Relaxed surfaces of Sm4PdO7 (P-1)

Miller indices refer to the conventional cell with roughly a = 6.9 Å, b = 7.2 Å, c = 7.9 Å, alpha = 69.1°, beta = 71.7°, gamma = 84.2°. A slab's termination, or an adsorbate's site, needn't be the most stable one. Unless it was free, the lattice is the bulk crystal's, which may come from another functional.

A (100) slab (28 O, 4 Pd and 16 Sm atoms), relaxed in r2SCAN:
48
Lattice="7.2036 0 0 2.8065 7.3343 0 0 0 28.3838" pbc="T T F"
O 5.786 2.544 8.2
O 7.065 6.3 8.16
Sm 5.971 0.328 8.642
Sm 7.392 4.121 8.795
O 2.462 5.128 9.027
O 1.76 2.051 9.196
Sm 3.933 3.192 9.517
Sm 5.451 7.009 9.668
O 5.584 4.728 10.008
O 4.462 0.952 10.087
O 0.355 0.045 10.47
Pd 7.89 2.023 10.908
Pd 9.279 5.696 10.908
O 8.135 4.033 11.253
O 4.035 3.086 11.844
O 5.743 6.779 11.96
Sm 5.924 4.433 12.301
Sm 4.655 0.926 12.408
O 6.787 1.964 12.648
O 8.889 6.273 12.877
Sm 3.835 7.295 13.094
Sm 2.351 3.848 13.247
O 4.238 5.111 13.722
O 2.142 1.74 14.062
O 7.142 4.388 14.322
O 5.045 1.017 14.662
Sm 6.932 2.28 15.137
Sm 8.255 6.168 15.29
O 3.201 7.19 15.507
O 2.497 4.164 15.736
Sm 4.629 5.202 15.976
Sm 3.359 1.695 16.082
O 6.347 6.683 16.424
O 5.248 3.042 16.539
O 1.148 2.095 17.131
Pd 7.208 0.432 17.475
Pd 8.597 4.105 17.476
O 8.929 6.083 17.914
O 4.821 5.176 18.297
O 3.7 1.4 18.376
Sm 6.639 6.454 18.716
Sm 5.351 2.936 18.867
O 7.524 4.077 19.188
O 6.821 1 19.357
Sm 1.891 2.007 19.589
Sm 3.313 5.801 19.742
O 3.497 3.584 20.184
O 5.025 7.162 20.224

A (1-20) slab (56 O, 8 Pd and 32 Sm atoms), relaxed in r2SCAN with the first 42 atoms held:
96
Lattice="7.8529 0 0 0.9673 14.5893 0 0 0 27.7647" pbc="T T F"
O 2.556 14.047 11.644
O 4.745 11.108 11.675
O 3.311 3.126 11.806
Sm 2.986 5.563 12.138
O 5.056 6.505 12.163
Sm 3.466 0.576 12.345
Sm 0.925 8.734 12.254
Pd 1.352 3.026 12.38
Pd 5.278 3.026 12.38
Sm 7.091 5.476 12.415
Sm 4.659 8.798 12.388
Sm 6.865 11.844 12.372
Sm 2.747 11.908 12.507
Sm 7.571 0.49 12.623
O 6.468 14.137 12.597
O 7.246 2.927 12.954
O 1.115 6.596 13.117
O 6.78 9.535 13.086
O 2.699 9.703 13.358
O 1.753 1.533 13.708
O 1.012 12.914 13.739
O 4.814 1.947 14.026
O 4.073 13.328 14.057
O 3.128 5.157 14.406
O 4.712 8.265 14.648
O 6.9 5.326 14.679
O 6.434 11.934 14.811
Sm 6.109 14.371 15.142
O 7.211 0.724 15.168
Sm 3.08 2.953 15.258
Sm 6.589 9.384 15.35
Sm 6.815 3.016 15.392
Sm 1.168 6.063 15.377
Pd 4.475 11.834 15.385
Pd 8.401 11.834 15.385
Sm 2.361 14.284 15.42
Sm 4.902 6.126 15.511
O 0.771 8.356 15.601
Sm 2.841 9.298 15.627
O 2.515 11.735 15.958
O 3.271 0.814 16.121
O 1.082 3.753 16.09
O 6.815 10.282 8.222
O 5.583 2.219 8.478
O 8.75 13.594 8.455
O 7.187 5.426 8.632
O 2.967 10.862 8.699
O 1.622 2.374 8.771
O 1.105 8.721 8.901
Sm 8.601 11.414 9.047
Sm 5.855 0.066 9.277
Sm 7.403 3.263 9.314
Sm 3.7 3.017 9.428
O 3.353 5.328 9.402
Sm 1.242 6.382 9.353
Sm 5.071 11.023 9.403
Sm 1.463 0.264 9.452
Pd 7.064 8.782 9.486
Pd 2.943 9.013 9.613
Sm 5.378 6.304 9.72
O 5.022 8.704 9.978
O 3.709 0.668 10.068
O 6.646 12.502 10.063
O 7.423 1.103 10.433
O 5.735 4.158 10.76
O 7.449 7.242 10.804
O 0.967 4.543 11.043
O 2.622 7.574 11.008
O 0.949 11.024 11.355
O 4.878 3.836 16.41
O 4.859 10.318 16.722
O 3.205 7.287 16.757
O 6.23 7.619 16.961
O 7.945 10.702 17.005
O 6.257 13.758 17.331
O 7.034 2.359 17.702
O 2.118 14.193 17.696
O 0.805 6.157 17.786
Sm 8.302 8.557 18.045
Pd 2.883 5.848 18.152
Sm 3.396 0.007 18.313
Pd 6.615 6.078 18.278
Sm 2.127 11.844 18.337
Sm 0.755 3.838 18.362
Sm 4.585 8.479 18.412
O 2.474 9.533 18.363
Sm 6.858 0.205 18.488
Sm 6.277 11.598 18.451
Sm 5.079 3.447 18.718
O 4.722 6.14 18.864
O 4.205 12.487 18.993
O 2.859 3.998 19.066
O 6.492 9.435 19.133
O 4.93 1.267 19.309
O 8.097 12.642 19.287
O 6.864 4.578 19.542

A (122) slab (56 O, 8 Pd and 32 Sm atoms), relaxed in r2SCAN:
96
Lattice="8.5514 0 0 -2.0563 13.3462 0 0 0 27.1583" pbc="T T F"
O 1.849 8.538 8.039
O 4.289 5.69 8.08
O 2.979 12.283 8.207
O 5.353 9.466 8.323
O 6.693 2.865 8.624
O 1.846 3.867 8.634
O -0.315 6.697 8.728
Sm 2.275 6.441 8.787
Sm 5.714 7.26 8.904
Pd 1.229 2.045 9.006
Sm 1.073 12.931 9.031
Sm 6.537 0.509 9.081
Sm 4.644 3.704 9.12
Pd 0.238 8.646 9.145
Sm 3.307 10.11 9.072
O 0.683 0.014 9.195
Sm -0.432 4.459 9.386
Sm 6.733 10.86 9.361
O 0.63 10.655 9.494
O 4.444 1.324 9.627
O 3.746 7.708 9.995
O 4.854 11.764 10.036
O 6.152 5.285 10.222
O 7.138 8.598 10.425
O 0.51 2.651 10.817
O 1.292 5.781 10.811
O 3.972 3.574 11.305
O 0.885 12.912 11.266
O 6.878 0.781 11.379
O 3.065 10.236 11.492
O -1.513 11.177 11.679
Sm 0.837 0.37 11.788
Sm -0.367 6.922 11.838
Sm 0.871 10.674 11.923
Sm 4.319 1.308 11.991
Pd 7.388 2.649 11.988
Pd 6.337 9.31 12.105
Sm 1.932 4.113 12.241
Sm 3.328 7.971 12.166
Sm 4.611 11.793 12.276
Sm 5.388 4.99 12.359
O 5.724 7.405 12.445
O -0.673 4.546 12.54
O 1.111 8.447 12.589
O 2.24 1.778 12.952
O 3.339 5.802 13.007
O 5.865 2.622 13.343
O 3.042 12.958 13.458
O 6.266 13.078 13.7
O 5.499 10.068 13.815
O -0.526 6.888 14.151
O 0.573 10.912 14.207
O 1.702 4.243 14.569
O 3.486 8.145 14.618
O 5.64 5.285 14.713
Sm 5.976 7.7 14.799
Sm 6.754 0.897 14.882
Sm 0.881 8.577 14.917
Sm -0.515 4.719 14.992
Pd 5.027 3.38 15.053
Sm 1.942 2.016 15.235
Pd 3.976 10.042 15.17
Sm -1.506 11.382 15.167
Sm 3.18 5.768 15.32
Sm 1.976 12.32 15.37
O 4.326 1.514 15.479
O -0.252 2.454 15.666
O 4.487 11.909 15.779
O -1.159 9.117 15.854
O -0.128 13.125 15.892
O 1.521 6.91 16.347
O 2.303 10.039 16.341
O 4.226 4.092 16.733
O 5.213 7.405 16.936
O 6.511 0.926 17.123
O 7.619 4.982 17.163
O -1.631 11.366 17.531
O 2.183 2.035 17.665
Sm 4.631 1.83 17.798
Sm 3.245 8.231 17.772
Pd 2.575 4.044 18.014
Sm 6.721 8.986 18.038
O 2.13 12.676 17.963
Sm 8.058 2.58 18.086
Sm 4.828 12.181 18.077
Sm -0.316 13.105 18.127
Pd 1.584 10.645 18.153
Sm 5.65 5.43 18.254
O 3.128 5.993 18.431
Sm 0.538 6.249 18.371
O 0.967 8.823 18.524
O 4.672 9.825 18.534
O 6.012 3.224 18.835
O 8.385 0.407 18.951
O 0.964 4.152 19.119
O 7.076 7.001 19.078
